Relaxed surfaces of CsLiGa2Br4S2 (P1)

Miller indices refer to the conventional cell with roughly a = 7.2 Å, b = 7.0 Å, c = 6.6 Å, alpha = 99.5°, beta = 97.5°, gamma = 103.5°. A slab's termination, or an adsorbate's site, needn't be the most stable one. Unless it was free, the lattice is the bulk crystal's, which may come from another functional.

A (100) slab (8 Br, 2 Cs, 4 Ga, 2 Li and 4 S atoms), relaxed in r2SCAN with the first 8 atoms held:
20
Lattice="6.5677 0 0 -1.1959 6.7398 0 0 0 28.5665" pbc="T T F"
S -0.485 5.2 11.909
Cs 1.8 2.069 12.927
Br 2.823 5.609 13.617
Br 5.242 2.409 14.949
Li 3.937 6.702 15.593
Br -0.294 5.896 15.929
S 1.79 2.818 16.787
Ga -0.294 3.637 16.778
Br -0.391 4.16 8.176
Li 6.187 1.857 9.005
Br 1.866 0.854 9.093
S 2.75 4.53 10.034
Ga 0.665 5.347 9.991
Br 5.037 1.395 11.138
Ga 3.964 5.714 11.454
Br 2.886 6.395 17.891
Ga 2.972 3.977 18.288
S 5.122 3.467 18.677
Cs 0.791 0.373 19.436
Br 1.965 3.863 20.455

A (010) slab (8 Br, 2 Cs, 4 Ga, 2 Li and 4 S atoms), relaxed in r2SCAN with the first 7 atoms held:
20
Lattice="6.5677 0 0 0.9678 6.9811 0 0 0 28.3426" pbc="T T F"
Br 4.987 3.286 11.79
Br 1.87 1.119 12.646
Li 6.1 1.646 13.342
Br 6.028 6.349 13.627
Cs 2.768 4.753 14.716
Br 6.21 2.881 15.55
S 2.758 1.204 16.405
Cs 3.89 2.969 8.617
Br 0.802 1.207 8.896
S 4.842 6.473 9.84
Ga 2.753 6.794 10.627
S 1.6 4.899 10.843
Ga 6.079 5.45 11.411
Ga 0.685 1.37 17.231
S 7.018 6.494 17.323
Ga 3.97 0.063 17.909
Br 3.744 4.958 18.242
Br 0.686 2.802 19.139
Li 4.867 3.156 19.458
Br 3.886 1 20.114

A (1-10) slab (12 Br, 3 Cs, 6 Ga, 3 Li and 6 S atoms), relaxed in r2SCAN with the first 12 atoms held:
30
Lattice="6.5677 0 0 2.1638 8.4044 0 0 0 31.794" pbc="T T F"
Br 1.87 0.206 12.763
Li 8.264 8.402 13.611
Br 4.987 2.236 13.906
S 1.679 3.853 14.592
S 4.921 5.745 15.198
Ga 6.132 3.878 15.3
Ga 2.837 5.265 15.862
Br 8.373 7.465 15.961
Cs 2.768 0.889 16.889
Br 6.028 2.74 17.442
Br 2.838 4.605 18.183
Li 7.068 4.397 19.031
Br 6.263 6.442 8.252
Li 7.448 4.425 8.68
S 2.875 8.011 9.096
S 3.949 1.495 9.817
Ga 7.337 8.048 9.816
Ga 1.897 0.897 10.468
Br 0.831 3.123 10.669
Cs 3.938 4.936 11.827
Br 7.203 6.8 11.882
Br 6.015 6.637 19.128
S 2.647 8.327 19.875
S 3.718 1.707 20.463
Ga 7.125 8.271 20.677
Ga 1.664 1.232 21.263
Br 7.228 3.487 21.326
Cs 3.78 5.432 22.036
Br 7.009 7.098 22.719
Br 1.586 0.602 23.506

A (1-20) slab (16 Br, 4 Cs, 8 Ga, 4 Li and 8 S atoms), relaxed in r2SCAN with the first 11 atoms held:
40
Lattice="6.5677 0 0 3.1316 13.9037 0 0 0 29.4421" pbc="T T F"
Ga 6.132 5.057 12.327
Br 6.028 4.844 14.743
Br 2.838 6.851 14.699
Br 6.21 0.879 14.814
S 5.889 12.901 14.782
Cs 2.768 2.924 14.956
Br 5.955 9.166 14.96
S 2.646 10.922 14.961
Li 7.068 6.99 15.561
Ga 7.1 11.221 15.604
Ga 3.805 12.718 15.58
Br 7.617 6.289 8.06
Br 0.99 2.45 8.321
Cs 4.244 4.45 8.261
S 4.083 0.627 8.421
Br 7.255 10.715 8.364
S 3.943 12.462 8.493
Ga 1.937 0.415 9.021
Li 7.948 8.391 8.98
Ga 8.38 12.765 9.042
Br 1.896 0.647 11.522
S 4.946 6.768 11.544
Br 8.411 8.606 11.521
Cs 4.985 10.729 11.478
Br 8.24 12.49 11.524
Br 4.94 3.03 11.749
S 1.694 4.688 11.797
Li 6.09 0.807 12.074
Ga 2.833 6.532 12.235
Cs 3.717 9.01 17.835
Br 3.762 13.061 17.997
Li 7.911 13.469 18.029
S 3.625 5.299 18.106
Br 7.106 7.063 18.142
Br 6.995 11.121 18.065
S 7.016 3.188 18.382
Ga 4.914 3.627 18.547
Br 3.672 1.632 18.873
Ga 1.559 5.038 19.05
Br 1.58 5.314 21.34
